Relaxed point defects in BaLu2Te4 (Pnma)

Each is one defect in a periodic cell, named by the atoms that it adds and removes. Nearby atoms may have rearranged, and its site needn't be the most stable one. Unless it was free, the lattice is the bulk crystal's, which may come from another functional.

One Te vacancy (Ba12Lu24Te47, charge +2), relaxed in r2SCAN:
83
Lattice="0 -13.2372 0 -13.6619 0 0 0 0 -16.0418" pbc="T T T"
Te -5.12 -12.136 -15.617
Te -5.122 -7.718 -15.614
Te -5.121 -3.315 -15.614
Te -1.224 -12.132 -14.859
Te -1.223 -7.729 -14.771
Te -1.22 -3.297 -14.768
Lu -7.927 -12.133 -14.53
Lu -7.925 -7.709 -14.511
Lu -7.925 -3.319 -14.513
Lu -12.867 -9.941 -14.3
Lu -12.871 -5.512 -14.254
Lu -12.866 -1.082 -14.303
Te -10.857 -12.134 -13.559
Te -10.869 -7.716 -13.57
Te -10.868 -3.31 -13.574
Ba -3.594 -9.923 -13.359
Ba -3.593 -1.113 -13.359
Ba -3.598 -5.518 -13.308
Te -7.21 -9.923 -12.607
Te -7.211 -5.512 -12.583
Te -7.209 -1.105 -12.608
Te -0.364 -5.514 -11.451
Te -0.292 -10.002 -11.418
Te -0.295 -1.028 -11.42
Ba -10.338 -9.87 -10.879
Ba -10.339 -1.164 -10.879
Ba -10.412 -5.515 -10.764
Te -4.202 -12.136 -10.6
Te -4.039 -7.76 -10.508
Te -4.039 -3.273 -10.507
Lu -6.132 -9.885 -9.788
Lu -6.02 -5.516 -9.797
Lu -6.133 -1.147 -9.789
Lu -1.447 -12.134 -9.711
Lu -1.103 -7.732 -9.574
Lu -1.102 -3.296 -9.574
Te -8.214 -12.133 -9.199
Te -8.079 -7.69 -9.217
Te -8.08 -3.341 -9.216
Te -11.94 -7.792 -8.458
Te -11.94 -3.241 -8.455
Te -1.548 -10.025 -7.583
Te -1.674 -5.515 -7.586
Te -1.548 -1.004 -7.583
Te -5.605 -9.94 -6.853
Te -5.604 -1.093 -6.853
Te -5.593 -5.518 -6.834
Lu -12.503 -5.518 -6.539
Lu -7.614 -12.134 -6.254
Lu -7.606 -7.707 -6.251
Lu -7.606 -3.324 -6.252
Lu -12.557 -9.701 -6.232
Lu -12.557 -1.332 -6.229
Te -9.637 -9.936 -5.549
Te -9.609 -5.514 -5.507
Te -9.637 -1.096 -5.547
Ba -3.27 -12.135 -5.283
Ba -3.261 -7.732 -5.311
Ba -3.264 -3.301 -5.311
Te -13.199 -12.134 -4.631
Te -13.317 -7.582 -4.494
Te -13.317 -3.452 -4.493
Te -6.453 -12.136 -3.472
Te -6.441 -7.73 -3.474
Te -6.446 -3.306 -3.472
Ba -10.072 -12.132 -2.701
Ba -10.073 -7.705 -2.691
Ba -10.072 -3.322 -2.69
Te -2.772 -9.93 -2.523
Te -2.805 -5.517 -2.512
Te -2.773 -1.105 -2.522
Lu -0.775 -12.138 -1.782
Lu -0.838 -7.711 -1.68
Lu -0.838 -3.327 -1.679
Lu -5.716 -9.929 -1.561
Lu -5.725 -5.517 -1.562
Lu -5.717 -1.105 -1.561
Te -12.452 -9.915 -1.219
Te -12.456 -5.518 -1.156
Te -12.451 -1.122 -1.221
Te -8.523 -9.921 -0.454
Te -8.526 -5.515 -0.451
Te -8.522 -1.108 -0.454

One Ba vacancy (Ba11Lu24Te48, charge -2), relaxed in r2SCAN:
83
Lattice="0 -13.2372 0 -13.6619 0 0 0 0 -16.0418" pbc="T T T"
Te -5.151 -12.137 -15.582
Te -5.146 -7.721 -15.588
Te -5.145 -3.315 -15.59
Te -1.218 -12.134 -14.887
Te -1.22 -7.71 -14.836
Te -1.221 -3.322 -14.835
Lu -7.952 -12.135 -14.489
Lu -7.947 -7.721 -14.492
Lu -7.946 -3.31 -14.492
Lu -12.888 -9.932 -14.286
Lu -12.879 -5.513 -14.263
Lu -12.889 -1.096 -14.287
Te -10.885 -12.135 -13.53
Te -10.881 -7.724 -13.53
Te -10.88 -3.306 -13.53
Ba -3.569 -9.936 -13.334
Ba -3.58 -5.521 -13.319
Ba -3.568 -1.104 -13.335
Te -7.223 -9.925 -12.582
Te -7.227 -5.513 -12.58
Te -7.225 -1.104 -12.581
Te -0.383 -9.933 -11.493
Te -0.392 -5.515 -11.464
Te -0.385 -1.102 -11.494
Ba -10.412 -9.928 -10.742
Ba -10.415 -5.518 -10.747
Ba -10.411 -1.105 -10.742
Te -4.055 -12.137 -10.556
Te -4.048 -7.724 -10.542
Te -4.049 -3.31 -10.543
Lu -6.048 -9.933 -9.764
Lu -6.038 -5.517 -9.775
Lu -6.049 -1.101 -9.764
Lu -1.128 -12.136 -9.542
Lu -1.11 -7.751 -9.531
Lu -1.111 -3.282 -9.53
Te -8.067 -12.133 -9.219
Te -8.063 -7.709 -9.244
Te -8.062 -3.322 -9.247
Te -11.955 -12.136 -8.492
Te -11.945 -7.714 -8.469
Te -11.946 -3.32 -8.468
Te -1.695 -9.956 -7.586
Te -1.694 -1.076 -7.585
Te -1.707 -5.517 -7.549
Te -5.597 -9.94 -6.841
Te -5.577 -5.518 -6.819
Te -5.596 -1.092 -6.842
Lu -12.564 -9.948 -6.479
Lu -12.549 -5.518 -6.468
Lu -12.565 -1.086 -6.478
Lu -7.583 -7.747 -6.285
Lu -7.584 -3.283 -6.285
Lu -7.543 -12.133 -6.237
Te -9.605 -9.921 -5.545
Te -9.602 -5.515 -5.52
Te -9.605 -1.109 -5.545
Ba -3.241 -7.888 -5.282
Ba -3.241 -3.144 -5.284
Te -13.191 -12.135 -4.565
Te -13.263 -7.732 -4.56
Te -13.264 -3.302 -4.559
Te -6.448 -7.728 -3.458
Te -6.453 -3.313 -3.458
Te -6.498 -12.137 -3.43
Ba -10.088 -12.132 -2.747
Ba -10.087 -7.731 -2.744
Ba -10.087 -3.296 -2.744
Te -2.781 -5.517 -2.541
Te -2.788 -9.912 -2.415
Te -2.788 -1.124 -2.413
Lu -0.833 -12.137 -1.868
Lu -0.802 -7.74 -1.766
Lu -0.802 -3.298 -1.765
Lu -5.713 -9.949 -1.571
Lu -5.699 -5.518 -1.56
Lu -5.712 -1.086 -1.572
Te -12.438 -9.932 -1.2
Te -12.434 -5.52 -1.192
Te -12.437 -1.103 -1.202
Te -8.523 -5.515 -0.457
Te -8.532 -9.921 -0.438
Te -8.531 -1.111 -0.438

One Lu vacancy (Ba12Lu23Te48, charge -3), relaxed in r2SCAN:
83
Lattice="0 -13.2372 0 -13.6619 0 0 0 0 -16.0418" pbc="T T T"
Te -5.121 -7.735 -15.597
Te -5.125 -3.296 -15.596
Te -5.116 -12.136 -15.529
Te -1.223 -12.133 -14.86
Te -1.221 -7.722 -14.845
Te -1.223 -3.303 -14.845
Lu -7.936 -12.133 -14.482
Lu -7.928 -7.732 -14.507
Lu -7.93 -3.294 -14.507
Lu -12.873 -9.928 -14.286
Lu -12.875 -5.509 -14.267
Lu -12.874 -1.095 -14.283
Te -10.88 -12.134 -13.531
Te -10.88 -7.723 -13.529
Te -10.88 -3.303 -13.525
Ba -3.584 -9.928 -13.293
Ba -3.59 -5.517 -13.322
Ba -3.585 -1.108 -13.292
Te -7.199 -9.904 -12.599
Te -7.222 -5.512 -12.592
Te -7.197 -1.122 -12.599
Te -0.372 -9.936 -11.485
Te -0.393 -5.514 -11.491
Te -0.376 -1.093 -11.485
Ba -10.343 -9.961 -10.709
Ba -10.396 -5.516 -10.735
Ba -10.343 -1.071 -10.707
Te -4.054 -7.725 -10.552
Te -4.019 -12.135 -10.524
Te -4.056 -3.309 -10.549
Lu -6.041 -5.517 -9.766
Lu -6.084 -9.99 -9.704
Lu -6.083 -1.041 -9.704
Lu -1.13 -7.733 -9.573
Lu -1.13 -3.294 -9.573
Lu -1.092 -12.134 -9.535
Te -8.055 -12.132 -9.231
Te -8.062 -7.707 -9.228
Te -8.06 -3.322 -9.228
Te -11.945 -12.133 -8.45
Te -11.975 -7.714 -8.488
Te -11.976 -3.318 -8.486
Te -1.669 -9.922 -7.57
Te -1.687 -5.513 -7.586
Te -1.667 -1.107 -7.568
Te -5.572 -9.846 -6.832
Te -5.645 -5.515 -6.812
Te -5.573 -1.184 -6.831
Lu -12.513 -5.515 -6.467
Lu -12.484 -9.909 -6.434
Lu -12.481 -1.12 -6.433
Lu -7.613 -7.806 -6.245
Lu -7.615 -3.222 -6.245
Te -9.683 -9.817 -5.482
Te -9.604 -5.515 -5.517
Te -9.682 -1.211 -5.479
Ba -3.432 -12.132 -5.366
Ba -3.302 -7.72 -5.335
Ba -3.301 -3.31 -5.335
Te -13.304 -12.133 -4.579
Te -13.333 -7.689 -4.565
Te -13.338 -3.339 -4.567
Te -6.412 -12.134 -3.457
Te -6.439 -7.725 -3.425
Te -6.44 -3.308 -3.427
Ba -9.953 -12.134 -2.933
Ba -10.098 -7.714 -2.76
Ba -10.098 -3.309 -2.759
Te -2.779 -9.935 -2.52
Te -2.788 -5.517 -2.489
Te -2.779 -1.097 -2.519
Lu -0.772 -12.137 -1.804
Lu -0.791 -7.742 -1.781
Lu -0.793 -3.295 -1.78
Lu -5.725 -10.001 -1.573
Lu -5.726 -1.03 -1.576
Lu -5.716 -5.515 -1.547
Te -12.419 -9.939 -1.21
Te -12.451 -5.517 -1.191
Te -12.421 -1.095 -1.206
Te -8.534 -1.089 -0.45
Te -8.534 -9.937 -0.448
Te -8.528 -5.513 -0.445

One Lu vacancy (Ba12Lu23Te48, charge -2, atomic moments summing to 0.6 μB), relaxed in r2SCAN:
83
Lattice="0 -13.2372 0 -13.6619 0 0 0 0 -16.0418" pbc="T T T"
Te -5.128 -7.741 -15.592
Te -5.129 -3.292 -15.592
Te -5.12 -12.135 -15.532
Te -1.223 -12.132 -14.862
Te -1.222 -7.721 -14.848
Te -1.223 -3.304 -14.845
Lu -7.946 -12.133 -14.496
Lu -7.935 -7.734 -14.499
Lu -7.935 -3.294 -14.501
Lu -12.877 -9.928 -14.291
Lu -12.877 -5.51 -14.27
Lu -12.878 -1.096 -14.288
Te -10.881 -12.134 -13.529
Te -10.88 -7.724 -13.526
Te -10.878 -3.302 -13.527
Ba -3.573 -9.925 -13.295
Ba -3.584 -5.516 -13.327
Ba -3.574 -1.107 -13.295
Te -7.198 -9.929 -12.584
Te -7.218 -5.512 -12.592
Te -7.197 -1.1 -12.589
Te -0.372 -9.933 -11.482
Te -0.393 -5.513 -11.489
Te -0.375 -1.092 -11.482
Ba -10.381 -9.938 -10.724
Ba -10.403 -5.513 -10.739
Ba -10.376 -1.09 -10.721
Te -4.042 -7.712 -10.55
Te -4.024 -12.132 -10.512
Te -4.048 -3.312 -10.542
Lu -6.039 -5.52 -9.767
Lu -6.044 -9.951 -9.7
Lu -6.05 -1.074 -9.708
Lu -1.121 -7.729 -9.57
Lu -1.123 -3.301 -9.574
Lu -1.092 -12.13 -9.542
Te -8.031 -12.125 -9.288
Te -8.062 -7.71 -9.237
Te -8.059 -3.316 -9.236
Te -11.973 -7.712 -8.481
Te -11.976 -3.316 -8.48
Te -11.937 -12.139 -8.444
Te -1.675 -9.924 -7.573
Te -1.694 -5.512 -7.587
Te -1.682 -1.104 -7.572
Te -5.584 -9.851 -6.824
Te -5.643 -5.519 -6.809
Te -5.579 -1.166 -6.819
Lu -12.527 -5.516 -6.469
Lu -12.486 -9.904 -6.428
Lu -12.489 -1.126 -6.431
Lu -7.634 -7.793 -6.245
Lu -7.634 -3.241 -6.248
Te -9.679 -9.832 -5.491
Te -9.614 -5.514 -5.522
Te -9.677 -1.208 -5.493
Ba -3.402 -12.125 -5.345
Ba -3.286 -7.714 -5.322
Ba -3.286 -3.315 -5.318
Te -13.301 -12.137 -4.581
Te -13.334 -7.688 -4.568
Te -13.338 -3.34 -4.569
Te -6.421 -12.14 -3.465
Te -6.445 -7.725 -3.428
Te -6.446 -3.311 -3.431
Ba -9.97 -12.133 -2.931
Ba -10.103 -7.719 -2.763
Ba -10.101 -3.313 -2.754
Te -2.78 -9.934 -2.516
Te -2.788 -5.516 -2.476
Te -2.78 -1.098 -2.517
Lu -0.77 -12.137 -1.802
Lu -0.786 -7.741 -1.779
Lu -0.787 -3.294 -1.774
Lu -5.721 -9.997 -1.576
Lu -5.719 -1.036 -1.573
Lu -5.715 -5.517 -1.545
Te -12.42 -9.941 -1.209
Te -12.449 -5.518 -1.19
Te -12.419 -1.093 -1.207
Te -8.531 -1.092 -0.452
Te -8.531 -9.937 -0.45
Te -8.525 -5.518 -0.438

One interstitial Te atom (Ba12Lu24Te49, charge -2), relaxed in r2SCAN:
85
Lattice="0 -13.2372 0 -13.6619 0 0 0 0 -16.0418" pbc="T T T"
Te -5.058 -3.315 -15.772
Te -5.17 -12.111 -15.655
Te -5.164 -7.749 -15.657
Te -1.211 -12.124 -14.905
Te -1.21 -7.728 -14.897
Te -1.203 -3.309 -14.888
Lu -8.02 -12.078 -14.599
Lu -8.014 -7.775 -14.603
Lu -12.897 -9.925 -14.321
Lu -12.854 -5.492 -14.269
Lu -12.856 -1.122 -14.269
Lu -7.653 -3.308 -14.197
Te -10.939 -12.104 -13.587
Te -10.937 -7.749 -13.593
Ba -3.53 -5.606 -13.499
Te -10.829 -3.307 -13.545
Ba -3.533 -1.018 -13.507
Ba -3.59 -9.931 -13.345
Te -7.208 -9.926 -12.66
Te -7.523 -5.843 -12.551
Te -7.525 -0.777 -12.551
Te -5.347 -3.309 -12.012
Te -0.383 -9.928 -11.513
Te -0.451 -5.467 -11.49
Te -0.447 -1.154 -11.49
Ba -10.349 -9.926 -10.787
Ba -10.466 -5.53 -10.745
Ba -10.466 -1.088 -10.742
Te -4.038 -12.165 -10.593
Te -4.039 -7.697 -10.591
Lu -5.992 -5.366 -9.884
Lu -5.989 -1.255 -9.886
Lu -6.061 -9.929 -9.845
Lu -1.119 -12.132 -9.608
Lu -1.12 -7.725 -9.606
Lu -1.081 -3.31 -9.445
Te -8.035 -12.143 -9.243
Te -8.036 -7.713 -9.243
Te -8.152 -3.31 -9.206
Te -3.921 -3.314 -9.039
Te -11.946 -12.106 -8.5
Te -11.946 -7.751 -8.502
Te -11.933 -3.312 -8.417
Te -1.703 -9.929 -7.597
Te -1.58 -5.646 -7.503
Te -1.579 -0.973 -7.505
Te -5.61 -9.929 -6.872
Te -5.692 -5.604 -6.807
Te -5.694 -1.017 -6.808
Lu -12.551 -9.928 -6.503
Lu -12.487 -5.545 -6.456
Lu -12.487 -1.077 -6.456
Lu -7.657 -12.097 -6.297
Lu -7.657 -7.759 -6.298
Lu -7.607 -3.31 -6.287
Te -9.654 -9.928 -5.481
Te -9.598 -5.52 -5.495
Ba -3.288 -3.311 -5.486
Te -9.599 -1.099 -5.494
Ba -3.293 -12.129 -5.329
Ba -3.292 -7.73 -5.33
Te -13.248 -12.113 -4.567
Te -13.247 -7.746 -4.565
Te -13.25 -3.31 -4.58
Te -6.465 -12.116 -3.492
Te -6.468 -7.746 -3.49
Te -6.455 -3.314 -3.512
Ba -10.084 -12.172 -2.722
Ba -10.085 -7.68 -2.721
Ba -10.056 -3.308 -2.697
Te -2.791 -5.522 -2.571
Te -2.79 -1.103 -2.567
Te -2.784 -9.931 -2.54
Lu -0.781 -12.15 -1.816
Lu -0.785 -7.718 -1.812
Lu -0.802 -3.317 -1.827
Lu -5.722 -9.93 -1.607
Lu -5.763 -5.524 -1.61
Lu -5.762 -1.1 -1.61
Te -12.441 -9.93 -1.236
Te -12.446 -5.512 -1.207
Te -12.445 -1.116 -1.206
Te -8.57 -9.928 -0.568
Te -8.509 -5.456 -0.416
Te -8.507 -1.163 -0.414

One interstitial Te atom (Ba12Lu24Te49, charge -1, atomic moments summing to 0.5 μB), relaxed in r2SCAN:
85
Lattice="0 -13.2372 0 -13.6619 0 0 0 0 -16.0418" pbc="T T T"
Te -5.177 -12.106 -15.659
Te -5.175 -7.753 -15.657
Te -5.14 -3.312 -15.702
Te -1.213 -12.107 -14.894
Te -1.213 -7.747 -14.891
Te -1.224 -3.309 -14.889
Lu -8.009 -12.093 -14.581
Lu -8.008 -7.763 -14.582
Lu -7.88 -3.309 -14.413
Lu -12.879 -9.926 -14.305
Lu -12.881 -5.51 -14.287
Lu -12.882 -1.105 -14.287
Te -10.925 -12.118 -13.575
Te -10.925 -7.736 -13.577
Te -10.889 -3.308 -13.563
Ba -3.534 -5.627 -13.536
Ba -3.536 -0.999 -13.543
Ba -3.594 -9.931 -13.342
Te -7.225 -9.927 -12.644
Te -7.456 -5.692 -12.613
Te -7.456 -0.926 -12.611
Te -5.085 -3.31 -11.806
Te -0.389 -9.93 -11.504
Te -0.449 -5.472 -11.494
Te -0.447 -1.148 -11.494
Ba -10.369 -9.927 -10.773
Ba -10.443 -5.527 -10.758
Ba -10.443 -1.092 -10.756
Te -4.039 -12.174 -10.596
Te -4.039 -7.688 -10.594
Lu -6.049 -9.93 -9.84
Lu -6 -5.409 -9.847
Lu -5.999 -1.213 -9.848
Lu -1.114 -12.135 -9.597
Lu -1.115 -7.722 -9.596
Lu -1.002 -3.309 -9.464
Te -8.033 -12.149 -9.257
Te -8.034 -7.708 -9.257
Te -8.118 -3.311 -9.207
Te -3.903 -3.313 -9.077
Te -11.947 -12.119 -8.498
Te -11.947 -7.74 -8.499
Te -11.893 -3.312 -8.409
Te -1.71 -9.929 -7.599
Te -1.59 -5.611 -7.503
Te -1.591 -1.009 -7.505
Te -5.612 -9.93 -6.872
Te -5.676 -5.591 -6.795
Te -5.675 -1.03 -6.796
Lu -12.555 -9.929 -6.509
Lu -12.491 -5.547 -6.448
Lu -12.492 -1.074 -6.448
Lu -7.653 -12.104 -6.3
Lu -7.652 -7.753 -6.301
Lu -7.605 -3.309 -6.276
Te -9.65 -9.927 -5.506
Te -9.597 -5.519 -5.5
Te -9.599 -1.099 -5.498
Ba -3.28 -3.311 -5.398
Ba -3.284 -12.129 -5.321
Ba -3.284 -7.731 -5.321
Te -13.26 -12.108 -4.566
Te -13.259 -7.752 -4.566
Te -13.259 -3.31 -4.578
Te -6.473 -12.12 -3.494
Te -6.47 -7.74 -3.494
Te -6.451 -3.313 -3.496
Ba -10.099 -12.15 -2.743
Ba -10.099 -7.702 -2.742
Ba -10.081 -3.307 -2.725
Te -2.789 -9.93 -2.532
Te -2.799 -5.522 -2.539
Te -2.797 -1.102 -2.537
Lu -0.785 -12.14 -1.807
Lu -0.787 -7.723 -1.805
Lu -0.799 -3.315 -1.816
Lu -5.733 -9.928 -1.614
Lu -5.759 -5.526 -1.606
Lu -5.757 -1.096 -1.608
Te -12.443 -9.93 -1.227
Te -12.45 -5.514 -1.212
Te -12.451 -1.11 -1.213
Te -8.569 -9.928 -0.542
Te -8.543 -5.491 -0.468
Te -8.54 -1.127 -0.468

One interstitial Ba atom (Ba13Lu24Te48, charge +2), relaxed in r2SCAN:
85
Lattice="0 -13.2372 0 -13.6619 0 0 0 0 -16.0418" pbc="T T T"
Ba -2.762 -1.092 -16.003
Te -5.201 -12.174 -15.576
Te -5.054 -7.723 -15.583
Te -5.194 -3.263 -15.579
Te -1.064 -11.954 -14.781
Te -1.181 -7.719 -14.819
Te -1.075 -3.477 -14.784
Lu -7.848 -7.718 -14.48
Lu -7.982 -12.13 -14.427
Lu -7.977 -3.309 -14.431
Lu -12.756 -9.812 -14.213
Lu -12.761 -5.617 -14.212
Lu -12.772 -1.102 -14.211
Te -10.856 -12.123 -13.474
Te -10.75 -7.715 -13.467
Te -10.856 -3.315 -13.474
Ba -3.555 -9.942 -13.269
Ba -3.553 -5.511 -13.269
Ba -3.687 -1.117 -12.746
Te -7.16 -9.939 -12.571
Te -7.165 -5.496 -12.565
Te -7.22 -1.102 -12.513
Te -0.35 -9.926 -11.468
Te -0.351 -5.516 -11.467
Te -0.378 -1.105 -11.467
Ba -10.378 -9.931 -10.697
Ba -10.377 -5.513 -10.696
Ba -10.386 -1.103 -10.682
Te -4.025 -7.725 -10.51
Te -4.041 -12.091 -10.328
Te -4.044 -3.357 -10.318
Lu -6.053 -9.888 -9.754
Lu -6.053 -5.559 -9.751
Lu -6.106 -1.102 -9.654
Lu -1.082 -7.722 -9.576
Lu -1.051 -12.115 -9.534
Lu -1.053 -3.328 -9.533
Te -8.058 -12.113 -9.199
Te -8.072 -7.722 -9.202
Te -8.056 -3.331 -9.201
Te -11.93 -7.722 -8.472
Te -11.922 -12.124 -8.45
Te -11.923 -3.321 -8.45
Te -1.662 -9.898 -7.58
Te -1.662 -5.548 -7.579
Te -1.656 -1.102 -7.57
Te -5.631 -9.902 -6.805
Te -5.631 -5.545 -6.8
Te -5.638 -1.104 -6.743
Lu -12.52 -9.889 -6.475
Lu -12.521 -5.556 -6.474
Lu -12.503 -1.104 -6.495
Lu -7.649 -12.114 -6.251
Lu -7.65 -3.33 -6.251
Lu -7.637 -7.723 -6.243
Te -9.619 -9.919 -5.491
Te -9.619 -5.523 -5.493
Ba -3.271 -3.384 -5.454
Te -9.607 -1.101 -5.483
Ba -3.272 -12.061 -5.45
Ba -3.244 -7.723 -5.312
Te -13.23 -12.122 -4.604
Te -13.234 -3.321 -4.604
Te -13.257 -7.722 -4.538
Te -6.483 -12.064 -3.466
Te -6.485 -3.382 -3.467
Te -6.42 -7.721 -3.445
Te -2.811 -1.11 -3.005
Ba -10.092 -12.125 -2.718
Ba -10.009 -7.716 -2.717
Ba -10.091 -3.31 -2.718
Te -2.778 -9.93 -2.512
Te -2.783 -5.523 -2.514
Lu -0.635 -11.927 -1.899
Lu -0.653 -3.513 -1.901
Lu -0.776 -7.723 -1.76
Lu -5.986 -1.105 -1.691
Lu -5.719 -9.9 -1.535
Lu -5.718 -5.542 -1.533
Te -12.346 -9.862 -1.164
Te -12.352 -5.575 -1.164
Te -12.589 -1.105 -1.182
Te -8.502 -9.932 -0.402
Te -8.503 -5.507 -0.402
Te -8.646 -1.099 -0.399

One interstitial Lu atom (Ba12Lu25Te48, charge +2, atomic moments summing to 0.5 μB), loosely relaxed in r2SCAN:
85
Lattice="0 -13.2372 0 -13.6619 0 0 0 0 -16.0418" pbc="T T T"
Lu -3.019 -1.098 -16.016
Te -5.126 -12.236 -15.578
Te -5.098 -7.723 -15.588
Te -5.122 -3.208 -15.588
Te -1.28 -12.174 -14.904
Te -1.283 -3.264 -14.899
Te -1.246 -7.717 -14.849
Lu -7.996 -12.154 -14.453
Lu -7.904 -7.719 -14.488
Lu -7.993 -3.285 -14.46
Lu -12.874 -9.878 -14.274
Lu -12.875 -5.551 -14.269
Lu -12.863 -1.098 -14.274
Te -10.87 -7.716 -13.58
Te -10.908 -3.313 -13.55
Te -10.912 -12.124 -13.544
Ba -3.605 -9.937 -13.282
Ba -3.607 -5.515 -13.28
Ba -3.631 -1.112 -12.735
Te -7.215 -9.943 -12.582
Te -7.214 -5.489 -12.584
Te -7.223 -1.102 -12.538
Te -0.414 -9.963 -11.52
Te -0.413 -5.478 -11.515
Te -0.375 -1.104 -11.466
Ba -10.421 -9.925 -10.766
Ba -10.417 -5.516 -10.767
Ba -10.413 -1.103 -10.739
Te -4.072 -7.724 -10.538
Te -4.077 -12.089 -10.339
Te -4.077 -3.36 -10.332
Lu -6.097 -9.892 -9.756
Lu -6.099 -5.553 -9.759
Lu -6.129 -1.103 -9.673
Lu -1.125 -7.722 -9.624
Lu -1.095 -12.125 -9.533
Lu -1.092 -3.316 -9.529
Te -8.091 -12.116 -9.21
Te -8.11 -7.721 -9.207
Te -8.09 -3.325 -9.21
Te -11.95 -12.12 -8.481
Te -11.979 -7.721 -8.519
Te -11.947 -3.324 -8.478
Te -1.696 -9.893 -7.597
Te -1.696 -5.551 -7.598
Te -1.684 -1.101 -7.56
Te -5.642 -9.902 -6.81
Te -5.638 -5.544 -6.813
Te -5.639 -1.102 -6.759
Lu -12.547 -9.894 -6.5
Lu -12.548 -5.548 -6.498
Lu -12.514 -1.103 -6.514
Lu -7.655 -12.113 -6.256
Lu -7.651 -3.329 -6.257
Lu -7.65 -7.72 -6.241
Te -9.637 -9.917 -5.498
Te -9.638 -5.522 -5.499
Te -9.618 -1.103 -5.496
Ba -3.289 -12.072 -5.402
Ba -3.285 -3.368 -5.405
Ba -3.259 -7.721 -5.304
Te -13.261 -12.126 -4.623
Te -13.266 -7.722 -4.554
Te -13.264 -3.317 -4.619
Te -6.462 -12.074 -3.474
Te -6.462 -3.372 -3.477
Te -6.433 -7.722 -3.44
Te -2.725 -1.104 -2.764
Ba -10.083 -12.124 -2.731
Ba -10.041 -7.716 -2.704
Ba -10.084 -3.312 -2.731
Te -2.776 -9.94 -2.514
Te -2.774 -5.505 -2.515
Lu -0.672 -12.027 -1.898
Lu -0.677 -3.418 -1.892
Lu -0.793 -7.723 -1.777
Lu -5.941 -1.105 -1.668
Lu -5.694 -9.91 -1.551
Lu -5.689 -5.534 -1.553
Te -12.402 -9.906 -1.182
Te -12.403 -5.539 -1.179
Te -12.479 -1.104 -1.211
Te -8.483 -9.953 -0.418
Te -8.478 -5.488 -0.423
Te -8.62 -1.099 -0.412

Te in place of one Ba atom (Ba11Lu24Te49, charge +2), relaxed in r2SCAN:
84
Lattice="0 -13.2372 0 -13.6619 0 0 0 0 -16.0418" pbc="T T T"
Te -5.153 -12.141 -15.589
Te -5.093 -7.74 -15.638
Te -5.095 -3.295 -15.643
Te -1.235 -7.729 -14.917
Te -1.234 -3.292 -14.92
Te -1.238 -12.129 -14.825
Lu -7.937 -7.72 -14.496
Lu -7.936 -3.32 -14.496
Lu -7.947 -12.134 -14.443
Lu -12.877 -9.916 -14.267
Lu -12.889 -5.507 -14.256
Lu -12.879 -1.102 -14.271
Te -10.868 -7.714 -13.578
Te -10.871 -3.31 -13.576
Te -10.888 -12.133 -13.545
Ba -3.585 -9.93 -13.294
Ba -3.561 -5.518 -13.312
Ba -3.581 -1.111 -13.288
Te -7.213 -9.908 -12.584
Te -7.18 -5.517 -12.608
Te -7.211 -1.123 -12.586
Te -0.384 -9.922 -11.491
Te -0.386 -5.518 -11.489
Te -0.388 -1.113 -11.488
Ba -10.404 -9.926 -10.758
Ba -10.385 -5.517 -10.768
Ba -10.403 -1.106 -10.758
Te -4.049 -12.134 -10.539
Te -4.049 -7.724 -10.523
Te -4.039 -3.312 -10.511
Lu -6.032 -9.939 -9.763
Lu -6.033 -5.522 -9.771
Lu -6.026 -1.097 -9.773
Lu -1.126 -12.127 -9.574
Lu -1.133 -7.741 -9.567
Lu -1.115 -3.296 -9.565
Te -8.059 -12.137 -9.251
Te -8.052 -7.727 -9.222
Te -8.039 -3.304 -9.225
Te -11.963 -12.133 -8.466
Te -11.964 -7.722 -8.484
Te -11.958 -3.309 -8.479
Te -1.723 -9.969 -7.566
Te -1.691 -5.515 -7.58
Te -1.723 -1.052 -7.556
Te -5.589 -9.974 -6.799
Te -5.614 -5.523 -6.81
Te -5.597 -1.072 -6.798
Lu -12.576 -9.901 -6.535
Lu -12.544 -5.519 -6.492
Lu -12.566 -1.125 -6.531
Lu -7.623 -12.131 -6.322
Lu -7.604 -7.751 -6.272
Lu -7.613 -3.3 -6.266
Te -9.64 -9.983 -5.475
Te -9.609 -5.522 -5.541
Te -9.631 -1.058 -5.477
Ba -3.259 -7.764 -5.368
Ba -3.262 -3.283 -5.373
Te -3.156 -12.212 -4.63
Te -13.611 -12.135 -4.624
Te -13.267 -7.73 -4.583
Te -13.274 -3.297 -4.586
Te -6.169 -12.141 -3.559
Te -6.434 -7.744 -3.466
Te -6.432 -3.299 -3.466
Ba -10.035 -7.717 -2.763
Ba -10.037 -3.316 -2.762
Ba -10.125 -12.136 -2.709
Te -2.863 -10.062 -2.549
Te -2.764 -5.516 -2.549
Te -2.866 -0.974 -2.541
Lu -0.694 -7.635 -1.812
Lu -0.679 -3.419 -1.811
Lu -0.704 -12.122 -1.673
Lu -5.717 -5.521 -1.585
Lu -5.814 -9.918 -1.494
Lu -5.836 -1.122 -1.49
Te -12.44 -9.909 -1.225
Te -12.363 -5.528 -1.193
Te -12.453 -1.117 -1.229
Te -8.573 -9.959 -0.456
Te -8.504 -5.518 -0.458
Te -8.586 -1.077 -0.447
